Relaxed structures: Cmcm YSi(010) on Pbcn AlTaO4(010)

5 cells of YSi(010) on 4 of AlTaO4(010), with [100] along [100]; the film is strained by +4.4% and −1.0% in the plane and −0.4% along its normal. The learned potential PET-MAD placed the film on the substrate, for up to three pairs of terminations. DFT then relaxed up to 6 Å on each side of the interface, with the rest of the substrate held and the rest of the film rigid, and the same atoms of each slab alone.

The interface (32 Al, 128 O, 30 Si, 32 Ta and 30 Y atoms), relaxed in r2SCAN+rVV10:
252
Lattice="4.4625 0 0 0 18.9951 0 0 0 50.4" pbc="T T F"
O 3.284 2.503 6.884
O 1.181 4.622 6.883
O 3.284 7.251 6.884
O 1.181 9.371 6.883
O 3.284 12 6.884
O 1.181 14.12 6.883
O 3.284 16.749 6.884
O 1.181 18.869 6.883
Al 0 1.188 7.245
Al 0 5.936 7.245
Al 0 10.685 7.245
Al 0 15.434 7.245
Ta 2.231 3.562 8.065
Ta 2.231 8.311 8.065
Ta 2.231 13.06 8.065
Ta 2.231 17.809 8.065
O 3.498 0.291 8.425
O 0.965 2.085 8.424
O 3.498 5.04 8.425
O 0.965 6.834 8.424
O 3.498 9.789 8.425
O 0.965 11.583 8.424
O 3.498 14.537 8.425
O 0.965 16.332 8.424
O 3.224 2.721 9.803
O 1.238 4.404 9.804
O 3.224 7.47 9.803
O 1.238 9.152 9.804
O 3.224 12.219 9.803
O 1.238 13.901 9.804
O 3.224 16.968 9.803
O 1.238 18.65 9.804
Ta 4.462 1.187 10.105
Ta 4.462 5.936 10.105
Ta 4.462 10.685 10.105
Ta 4.462 15.434 10.105
Al 2.231 3.561 11.171
Al 2.231 8.31 11.171
Al 2.231 13.059 11.171
Al 2.231 17.808 11.171
O 3.275 0.355 11.311
O 1.19 2.018 11.31
O 3.275 5.104 11.311
O 1.19 6.766 11.31
O 3.275 9.853 11.311
O 1.19 11.515 11.31
O 3.275 14.602 11.311
O 1.19 16.264 11.31
O 3.27 2.737 12.589
O 1.193 4.386 12.589
O 3.27 7.486 12.589
O 1.193 9.134 12.589
O 3.27 12.235 12.589
O 1.193 13.883 12.589
O 3.27 16.984 12.589
O 1.193 18.632 12.589
Al 2.231 1.187 12.676
Al 2.231 5.936 12.676
Al 2.231 10.685 12.676
Al 2.231 15.434 12.676
Ta 0 3.562 13.84
Ta 0 8.31 13.84
Ta 0 13.059 13.84
Ta 0 17.808 13.84
O 3.242 0.387 14.054
O 1.221 1.987 14.054
O 3.242 5.136 14.054
O 1.221 6.736 14.054
O 3.242 9.885 14.054
O 1.221 11.485 14.054
O 3.242 14.634 14.054
O 1.221 16.233 14.054
O 3.452 2.762 15.468
O 1.01 4.362 15.468
O 3.452 7.51 15.468
O 1.01 9.11 15.468
O 3.452 12.259 15.468
O 1.01 13.859 15.468
O 3.452 17.008 15.468
O 1.01 18.608 15.468
Ta 2.231 1.187 15.681
Ta 2.231 5.936 15.681
Ta 2.231 10.685 15.681
Ta 2.231 15.434 15.681
Al 0 3.562 16.845
Al 0 8.31 16.845
Al 0 13.059 16.845
Al 0 17.808 16.845
O 3.424 0.363 16.933
O 1.039 2.011 16.933
O 3.424 5.112 16.933
O 1.039 6.76 16.933
O 3.424 9.861 16.933
O 1.039 11.509 16.933
O 3.424 14.609 16.933
O 1.039 16.258 16.933
O 3.424 2.737 18.218
O 1.039 4.386 18.218
O 3.424 7.486 18.218
O 1.039 9.134 18.218
O 3.424 12.235 18.218
O 1.039 13.883 18.218
O 3.424 16.984 18.218
O 1.039 18.632 18.218
Al 0 1.187 18.306
Al 0 5.936 18.306
Al 0 10.685 18.306
Al 0 15.434 18.306
Ta 2.231 3.562 19.47
Ta 2.231 8.31 19.47
Ta 2.231 13.059 19.47
Ta 2.231 17.808 19.47
O 3.452 0.387 19.683
O 1.01 1.987 19.683
O 3.452 5.136 19.683
O 1.01 6.736 19.683
O 3.452 9.885 19.683
O 1.01 11.485 19.683
O 3.452 14.634 19.683
O 1.01 16.233 19.683
O 3.242 2.762 21.097
O 1.221 4.362 21.097
O 3.242 7.51 21.097
O 1.221 9.11 21.097
O 3.242 12.259 21.097
O 1.221 13.859 21.097
O 3.242 17.008 21.097
O 1.221 18.608 21.097
Ta 0 1.187 21.311
Ta 0 5.936 21.311
Ta 0 10.685 21.311
Ta 0 15.434 21.311
Al 2.231 3.562 22.475
Al 2.231 8.31 22.475
Al 2.231 13.059 22.475
Al 2.231 17.808 22.475
O 3.27 0.363 22.562
O 1.193 2.011 22.562
O 3.27 5.112 22.562
O 1.193 6.76 22.562
O 3.27 9.861 22.562
O 1.193 11.509 22.562
O 3.27 14.609 22.562
O 1.193 16.258 22.562
O 3.275 12.234 23.849
O 1.188 13.885 23.849
Al 2.236 1.188 23.942
O 3.277 2.743 23.859
O 1.185 4.381 23.859
Al 2.226 5.936 23.942
O 3.272 7.486 23.862
O 1.183 9.127 23.857
Al 2.229 10.682 23.922
Al 2.233 15.437 23.922
O 3.28 16.991 23.857
O 1.19 18.632 23.862
Ta 0 3.562 25.113
Ta 0.004 8.297 25.113
Ta 0 13.059 25.096
Ta 4.458 17.821 25.113
O 3.226 0.365 25.32
O 1.258 2.007 25.327
O 3.203 5.117 25.327
O 1.236 6.759 25.32
O 3.216 9.865 25.3
O 1.233 11.509 25.283
O 3.229 14.61 25.283
O 1.245 16.254 25.3
O 3.62 2.619 26.764
O 0.841 4.503 26.765
O 3.577 7.432 26.803
O 0.881 9.237 26.756
O 3.556 12.186 26.762
O 0.905 13.933 26.762
O 3.58 16.881 26.756
O 0.884 18.686 26.803
Ta 2.234 10.696 26.898
Ta 2.228 15.423 26.898
Ta 2.22 1.187 26.963
Ta 2.242 5.936 26.964
Al 4.462 3.561 28.092
Al 0.002 8.402 28.131
Al 4.462 13.06 28.128
Al 4.459 17.716 28.131
O 3.125 0.046 28.212
O 1.337 7.078 28.212
O 1.283 11.716 28.206
O 3.178 14.403 28.206
O 1.447 2.326 28.262
O 3.015 4.796 28.26
O 3.136 9.726 28.26
O 1.325 16.392 28.259
Y 2.23 3.564 30.221
Y 2.233 11.021 30.171
Y 2.227 15.101 30.171
Y 2.162 7.228 30.291
Y 2.298 18.897 30.291
Si 4.462 13.062 30.823
Si 0.02 9.129 30.895
Si 4.44 16.994 30.893
Si 4.439 1.722 31.009
Si 0.02 5.408 31.01
Si 0.026 11.158 32.461
Si 4.434 14.966 32.461
Si 4.461 3.564 32.574
Si 0.035 7.334 32.559
Si 4.425 18.79 32.559
Y 2.251 9.244 33.136
Y 2.23 13.062 33.087
Y 2.209 16.88 33.136
Y 2.215 1.689 33.189
Y 2.244 5.439 33.189
Y 4.461 3.565 35.471
Y 4.461 7.364 35.471
Y 4.461 11.163 35.471
Y 4.461 14.962 35.471
Y 4.461 18.761 35.471
Si 2.231 1.664 36.129
Si 2.231 5.463 36.129
Si 2.231 9.262 36.129
Si 2.231 13.061 36.129
Si 2.231 16.86 36.129
Si 2.23 3.564 37.738
Si 2.23 7.363 37.738
Si 2.23 11.162 37.738
Si 2.23 14.961 37.738
Si 2.23 18.76 37.738
Y 4.461 1.664 38.399
Y 4.461 5.463 38.399
Y 4.461 9.262 38.399
Y 4.461 13.061 38.399
Y 4.461 16.86 38.399
Y 2.232 3.565 40.702
Y 2.232 7.364 40.702
Y 2.232 11.163 40.702
Y 2.232 14.962 40.702
Y 2.232 18.761 40.702
Si 0 1.666 41.39
Si 0 5.465 41.39
Si 0 9.264 41.39
Si 0 13.063 41.39
Si 0 16.862 41.39
Si 4.462 3.565 42.975
Si 4.462 7.364 42.975
Si 4.462 11.163 42.975
Si 4.462 14.962 42.975
Si 4.462 18.761 42.975
Y 2.231 1.667 43.533
Y 2.231 5.466 43.533
Y 2.231 9.265 43.533
Y 2.231 13.064 43.533
Y 2.231 16.863 43.533

The strained slab of Cmcm YSi(010) alone (30 Si and 30 Y atoms), relaxed in r2SCAN+rVV10:
60
Lattice="4.4625 0 0 0 18.9951 0 0 0 26.88" pbc="T T F"
Y 2.225 3.563 6.835
Y 2.225 7.362 6.835
Y 2.225 11.162 6.835
Y 2.225 14.96 6.835
Y 2.225 18.759 6.835
Si 4.457 1.664 7.374
Si 4.457 5.463 7.374
Si 4.457 9.261 7.374
Si 4.457 13.061 7.374
Si 4.457 16.86 7.374
Si 4.457 3.563 8.996
Si 4.457 7.362 8.996
Si 4.457 11.161 8.996
Si 4.457 14.96 8.996
Si 4.457 18.759 8.996
Y 2.226 1.664 9.664
Y 2.226 5.463 9.664
Y 2.226 9.262 9.664
Y 2.226 13.061 9.664
Y 2.226 16.86 9.664
Y 4.456 3.562 11.977
Y 4.456 7.362 11.977
Y 4.456 11.161 11.977
Y 4.456 14.96 11.977
Y 4.456 18.759 11.977
Si 2.225 1.661 12.635
Si 2.225 5.46 12.635
Si 2.225 9.259 12.635
Si 2.225 13.058 12.635
Si 2.225 16.857 12.635
Si 2.225 3.561 14.244
Si 2.225 7.36 14.244
Si 2.225 11.159 14.244
Si 2.225 14.958 14.244
Si 2.225 18.757 14.244
Y 4.456 1.662 14.905
Y 4.456 5.461 14.905
Y 4.456 9.26 14.905
Y 4.456 13.059 14.905
Y 4.456 16.858 14.905
Y 2.227 3.562 17.209
Y 2.227 7.362 17.209
Y 2.227 11.161 17.209
Y 2.227 14.96 17.209
Y 2.227 18.759 17.209
Si 4.457 1.663 17.896
Si 4.457 5.462 17.896
Si 4.457 9.261 17.896
Si 4.457 13.06 17.896
Si 4.457 16.859 17.896
Si 4.457 3.563 19.482
Si 4.457 7.362 19.482
Si 4.457 11.161 19.482
Si 4.457 14.96 19.482
Si 4.457 18.759 19.482
Y 2.226 1.665 20.039
Y 2.226 5.464 20.039
Y 2.226 9.263 20.039
Y 2.226 13.062 20.039
Y 2.226 16.861 20.039
